Relaxed structures from a DFT study of P on O's site at the I1 stacking fault on (0001) in ZnO (P63mc)

They can include metastable forms and reference structures, such as a clean host or a free molecule. Learned potentials proposed many of the starting structures, and made any amorphous part.

A guest at one site (O107PZn108, charge -1), relaxed in r2SCAN:
216
Lattice="9.7068 -5.6042 0 0 11.2085 0 -1.6178 0.934 23.4646" pbc="T T T"
Zn 9.697 -5.571 0.014
Zn 8.113 -2.827 0.014
Zn 3.246 0.033 0.014
Zn 6.49 -0.011 0.006
Zn 4.83 2.777 0.014
Zn 0.034 5.597 0.014
Zn 3.202 5.597 0.014
Zn 6.453 5.594 0.006
Zn 1.618 8.427 0.006
O 4.853 -2.802 1.963
O 7.965 -2.831 1.983
O 3.322 -0.092 1.984
O 6.522 -0.03 1.983
P 1.617 2.802 1.979
O 4.977 2.773 1.984
O 8.089 2.802 1.963
O 6.42 5.575 1.983
O -0.036 5.725 1.983
O 3.273 5.726 1.983
O 1.618 8.465 1.983
O -0.087 11.115 1.983
Zn 4.933 -0.973 2.624
Zn 8.158 -0.974 2.594
Zn 1.618 -0.854 2.594
Zn 6.545 1.818 2.624
Zn 4.784 4.63 2.595
Zn 8.009 4.63 2.624
Zn 6.397 7.423 2.624
Zn 0.006 7.561 2.624
Zn 3.23 7.561 2.624
Zn 9.518 -3.845 2.698
Zn 3.424 1.76 2.698
Zn 1.618 4.887 2.698
O 1.618 -0.929 4.592
O 4.872 -0.947 4.609
O 8.093 -0.936 4.592
O 6.492 1.859 4.609
O 4.849 4.668 4.592
O 8.07 4.657 4.609
O -0.002 7.495 4.609
O 3.238 7.495 4.609
O 6.45 7.463 4.609
O -0.072 1.827 4.7
O 3.308 1.827 4.7
O 1.618 4.754 4.7
Zn 1.617 2.802 5.076
Zn 4.853 -2.802 5.242
Zn 8.052 -2.788 5.246
Zn 3.243 -0.038 5.245
Zn 6.48 -0.005 5.222
Zn 4.89 2.816 5.245
Zn 8.089 2.802 5.242
Zn -0.03 5.63 5.246
Zn 3.265 5.63 5.245
Zn 6.462 5.599 5.222
Zn 1.618 8.417 5.222
Zn -0.007 11.17 5.245
O 1.617 2.803 7.13
O 4.853 -2.802 7.221
O 8.072 -2.794 7.228
O 3.237 -0.018 7.228
O 6.472 0 7.207
O 4.87 2.81 7.228
O 8.089 2.802 7.221
O -0.016 5.615 7.228
O 3.25 5.615 7.228
O 6.47 5.604 7.207
O 1.617 8.407 7.207
O -0.002 11.19 7.228
Zn 4.861 -0.934 7.833
Zn 8.085 -0.932 7.839
Zn 0.013 1.876 7.771
Zn 3.221 1.876 7.769
Zn 6.475 1.861 7.833
Zn 1.617 4.654 7.771
Zn 4.857 4.673 7.837
Zn 8.081 4.67 7.833
Zn 0.004 7.479 7.834
Zn 3.231 7.479 7.833
Zn 6.467 7.466 7.834
Zn 1.617 10.27 7.837
O 1.617 -0.934 9.814
O 4.858 -0.934 9.812
O 8.089 -0.934 9.817
O 0.002 1.87 9.77
O 3.232 1.87 9.768
O 6.473 1.864 9.812
O 1.617 4.667 9.77
O 4.853 4.671 9.814
O 8.085 4.67 9.812
O 0.002 7.476 9.813
O 3.234 7.476 9.812
O 6.469 7.469 9.813
Zn 4.853 -2.801 10.427
Zn 8.097 -2.809 10.412
Zn -0.002 0.011 10.41
Zn 3.237 0.011 10.408
Zn 6.474 -0.001 10.435
Zn 1.617 2.802 10.396
Zn 4.844 2.796 10.408
Zn 8.088 2.802 10.427
Zn 0.01 5.6 10.412
Zn 3.225 5.601 10.41
Zn 6.469 5.603 10.432
Zn 1.618 8.409 10.432
O 4.853 -2.801 12.408
O 8.092 -2.805 12.399
O -0.002 0.004 12.397
O 3.236 0.003 12.393
O 6.474 -0.002 12.415
O 1.617 2.802 12.385
O 4.85 2.8 12.393
O 8.088 2.802 12.408
O 0.004 5.603 12.399
O 3.231 5.603 12.397
O 6.469 5.602 12.412
O 1.618 8.409 12.412
Zn 3.237 -1.861 13.025
Zn 6.474 -1.873 13.027
Zn 1.618 0.936 13.017
Zn 4.852 0.935 13.022
Zn 8.095 0.933 13.027
Zn 0.002 3.734 13.02
Zn 3.234 3.734 13.017
Zn 6.466 3.731 13.025
Zn 1.618 6.54 13.027
Zn 4.848 6.537 13.022
Zn 8.088 6.537 13.027
Zn -0.002 9.345 13.022
O 3.235 -1.866 14.998
O 6.469 -1.871 15.001
O 1.62 0.933 14.993
O 4.85 0.936 14.994
O 8.09 0.936 15.001
O 0.001 3.735 14.997
O 3.237 3.734 14.993
O 6.469 3.735 14.998
O 1.618 6.541 15.001
O 4.853 6.539 14.994
O 8.086 6.536 15.001
O -0.001 9.339 14.994
Zn 8.087 -2.804 15.625
Zn 3.238 -0.001 15.63
Zn 6.467 0.002 15.618
Zn 1.621 2.8 15.622
Zn 4.855 2.8 15.63
Zn 8.089 2.807 15.63
Zn 0 5.606 15.625
Zn 3.238 5.604 15.62
Zn 6.466 5.601 15.629
Zn 1.617 8.412 15.629
Zn 4.848 8.403 15.63
Zn 0.001 11.206 15.62
O 8.082 -2.806 17.596
O 3.245 -0.005 17.598
O 6.464 0.004 17.586
O 1.625 2.798 17.594
O 4.862 2.796 17.598
O 8.09 2.814 17.599
O 0 5.612 17.596
O 3.242 5.607 17.586
O 6.46 5.599 17.598
O 1.617 8.418 17.598
O 4.843 8.4 17.599
O 0.001 11.202 17.586
Zn 6.458 -1.862 18.216
Zn 1.619 0.92 18.218
Zn 8.077 0.942 18.216
Zn 0.001 3.735 18.206
Zn 3.248 3.741 18.218
Zn 1.629 6.547 18.216
Zn 8.087 6.523 18.216
Zn 3.235 -1.868 18.252
Zn 4.855 0.933 18.252
Zn 6.471 3.736 18.252
Zn 4.851 6.537 18.252
Zn 0 9.342 18.252
O 3.235 -1.868 20.218
O 6.446 -1.853 20.178
O 1.617 0.905 20.179
O 4.853 0.934 20.219
O 8.063 0.948 20.178
O 0 3.736 20.173
O 6.471 3.736 20.218
O 3.26 3.751 20.179
O 4.853 6.538 20.219
O 8.089 6.509 20.178
O 1.643 6.552 20.178
O 0 9.34 20.219
Zn 8.064 -2.817 20.754
Zn 1.642 2.788 20.755
Zn 0 5.632 20.754
Zn 4.855 -2.802 20.863
Zn 0 0.004 20.868
Zn 3.234 0.001 20.864
Zn 6.475 -0.002 20.868
Zn 4.852 2.802 20.864
Zn 8.089 2.8 20.863
Zn 3.232 5.602 20.868
Zn 6.472 5.605 20.863
Zn 1.617 8.405 20.863
O 8.034 -2.834 22.695
O 1.672 2.771 22.696
O 0 5.667 22.695
O 0 0.026 22.838
O 3.246 0.002 22.828
O 6.493 -0.013 22.837
O 4.857 2.792 22.828
O 8.096 2.81 22.828
O 3.214 5.592 22.838
O 6.461 5.606 22.828
O 1.611 8.415 22.828
O 4.85 8.397 22.828
Zn 0 3.736 23.225
Zn 3.236 -1.868 23.458
Zn 6.472 3.736 23.458

A guest at one site (O107PZn108, charge -1), relaxed in r2SCAN:
216
Lattice="9.7068 -5.6042 0 0 11.2085 0 -1.6178 0.934 23.4646" pbc="T T T"
Zn 8.015 -2.753 0.018
Zn 9.627 0.039 0.018
Zn 8.163 2.852 0.018
Zn 6.551 5.644 0.018
Zn 1.623 8.317 0.018
Zn 4.847 8.318 0.018
Zn 3.234 -0.218 0.092
Zn 1.429 2.91 0.091
Zn 5.041 2.911 0.091
O 8.068 -2.793 2.003
O 0.003 0.002 1.986
O 6.467 0.002 1.986
O 8.109 2.812 2.003
O -0.019 5.617 2.003
O 3.235 5.599 1.986
O 6.489 5.617 2.003
O 1.615 8.384 2.003
O 4.855 8.384 2.003
O 3.235 -0.083 2.094
O 1.545 2.844 2.093
O 4.925 2.844 2.094
Zn 3.235 1.868 2.47
Zn 6.471 -3.736 2.636
Zn 4.883 -0.959 2.639
Zn 8.08 -0.929 2.616
Zn -0.037 1.855 2.639
Zn 6.508 1.855 2.639
Zn 1.61 4.708 2.639
Zn 4.86 4.709 2.639
Zn 8.097 4.675 2.616
Zn 0 7.472 2.636
Zn 3.235 7.462 2.616
Zn 1.587 10.249 2.64
O 3.235 1.868 4.524
O 6.471 -3.736 4.615
O 4.868 -0.945 4.622
O 8.088 -0.934 4.601
O -0.017 1.861 4.622
O 6.488 1.86 4.622
O 1.616 4.688 4.622
O 4.855 4.689 4.622
O 8.089 4.671 4.601
O 0 7.472 4.615
O 3.235 7.472 4.6
O 1.602 10.264 4.622
Zn 8.085 -2.796 5.228
Zn 3.235 0.017 5.164
Zn 6.475 -0.002 5.231
Zn 1.631 2.794 5.166
Zn 4.839 2.794 5.164
Zn 8.093 2.809 5.227
Zn -0.008 5.604 5.228
Zn 3.235 5.609 5.232
Zn 6.478 5.604 5.227
Zn 1.621 8.4 5.227
Zn 4.849 8.4 5.227
Zn -0.005 11.207 5.232
O 8.087 -2.799 7.206
O -0.002 0 7.209
O 3.235 0.004 7.163
O 6.472 -0.001 7.209
O 1.62 2.801 7.165
O 4.85 2.8 7.163
O 8.091 2.805 7.205
O -0.003 5.604 7.206
O 3.234 5.605 7.209
O 6.474 5.605 7.206
O 1.619 8.403 7.206
O 4.851 8.403 7.205
Zn 6.471 -3.736 7.82
Zn 1.627 -0.929 7.801
Zn 4.843 -0.93 7.801
Zn 8.088 -0.933 7.824
Zn 0.008 1.875 7.805
Zn 3.235 1.868 7.79
Zn 6.462 1.875 7.801
Zn 1.616 4.659 7.805
Zn 4.854 4.659 7.801
Zn 8.09 4.671 7.824
Zn 0 7.472 7.82
Zn 3.235 7.471 7.824
O 6.471 -3.736 9.796
O 1.62 -0.931 9.781
O 4.85 -0.932 9.781
O 8.091 -0.935 9.798
O 0.003 1.87 9.786
O 3.235 1.868 9.773
O 6.468 1.87 9.781
O 1.618 4.667 9.786
O 4.852 4.667 9.781
O 8.089 4.67 9.798
O 0 7.473 9.796
O 3.236 7.473 9.798
Zn 4.854 -2.797 10.413
Zn 8.091 -2.804 10.415
Zn 0.003 0.001 10.409
Zn 3.236 0.003 10.408
Zn 6.469 0.002 10.404
Zn 1.621 2.8 10.411
Zn 4.851 2.801 10.408
Zn 8.085 2.8 10.413
Zn 0.003 5.604 10.415
Zn 3.236 5.601 10.409
Zn 6.466 5.602 10.41
Zn 1.617 8.412 10.41
O 4.854 -2.799 12.391
O 8.087 -2.802 12.394
O 3.236 -0.001 12.387
O 6.473 -0.001 12.382
O 1.619 2.801 12.392
O 4.855 2.803 12.387
O 8.087 2.801 12.391
O -0.001 5.606 12.394
O 3.238 5.606 12.389
O 6.466 5.602 12.387
O 1.617 8.412 12.387
O 0 11.206 12.389
Zn 6.469 -1.864 13.023
Zn 1.617 0.93 13.017
Zn 4.857 0.932 13.011
Zn 8.085 0.934 13.023
Zn -0.001 3.737 13.017
Zn 3.239 3.739 13.017
Zn 6.473 3.738 13.023
Zn 1.619 6.544 13.012
Zn 4.856 6.543 13.023
Zn 8.085 6.534 13.012
Zn -0.002 9.336 13.023
Zn 3.235 9.338 13.023
O 6.462 -1.861 14.991
O 1.618 0.925 14.988
O 4.859 0.93 14.978
O 8.078 0.939 14.991
O -0.007 3.74 14.989
O 3.243 3.741 14.988
O 6.48 3.742 14.991
O 1.618 6.546 14.979
O 4.863 6.544 14.991
O 8.082 6.534 14.979
O 0 9.329 14.991
O 3.234 9.33 14.991
Zn 4.853 -2.801 15.645
Zn 8.076 -2.808 15.609
Zn 3.247 -0.008 15.61
Zn 6.469 0.001 15.646
Zn 1.618 2.802 15.598
Zn 4.866 2.796 15.61
Zn 8.088 2.802 15.645
Zn -0.001 5.619 15.609
Zn 3.237 5.619 15.61
Zn 6.472 5.605 15.645
Zn 1.617 8.405 15.645
Zn -0.012 11.2 15.61
O 4.853 -2.802 17.611
O 8.064 -2.817 17.571
O 3.261 -0.014 17.571
O 6.471 0 17.612
O 1.618 2.802 17.565
O 4.878 2.787 17.571
O 8.089 2.802 17.611
O 0 5.634 17.571
O 3.235 5.634 17.571
O 6.471 5.604 17.612
O 1.618 8.407 17.612
O -0.026 11.195 17.571
Zn 1.617 0.906 18.148
Zn -0.025 3.75 18.147
Zn 3.26 3.751 18.147
Zn 8.092 -4.668 18.261
Zn 3.235 -1.866 18.257
Zn 6.473 -1.869 18.256
Zn 4.849 0.936 18.262
Zn 8.09 0.933 18.257
Zn 6.469 3.736 18.257
Zn 1.618 6.534 18.261
Zn 4.852 6.538 18.257
Zn 0 9.342 18.256
O 1.617 0.871 20.089
O -0.055 3.768 20.088
O 3.29 3.768 20.088
O 8.111 -4.658 20.231
O 6.467 -1.858 20.221
O 4.831 0.947 20.231
O 8.078 0.932 20.221
O 6.474 3.746 20.222
O 1.617 6.513 20.231
O 4.863 6.537 20.221
O 0.006 9.332 20.221
O 3.228 9.332 20.222
Zn 1.617 2.802 20.618
Zn 4.853 -2.802 20.851
Zn 8.112 -2.777 20.872
Zn 0.033 0.008 20.872
Zn 3.201 0.008 20.873
Zn 6.453 0.01 20.864
Zn 4.829 2.827 20.873
Zn 8.088 2.802 20.852
Zn -0.011 5.571 20.872
Zn 3.245 5.571 20.872
Zn 6.489 5.615 20.864
Zn 1.617 8.385 20.864
O 4.853 -2.802 22.821
O 7.965 -2.773 22.841
O 3.272 -0.121 22.842
O 6.42 0.03 22.841
P 1.618 2.802 22.836
O 4.976 2.831 22.842
O 8.089 2.802 22.821
O 6.522 5.634 22.841
O -0.087 5.696 22.841
O 3.322 5.697 22.841
O 1.617 8.347 22.841
O -0.037 11.087 22.842
Zn -1.549 0.974 23.453
Zn 4.784 0.974 23.453
Zn 1.617 6.458 23.453
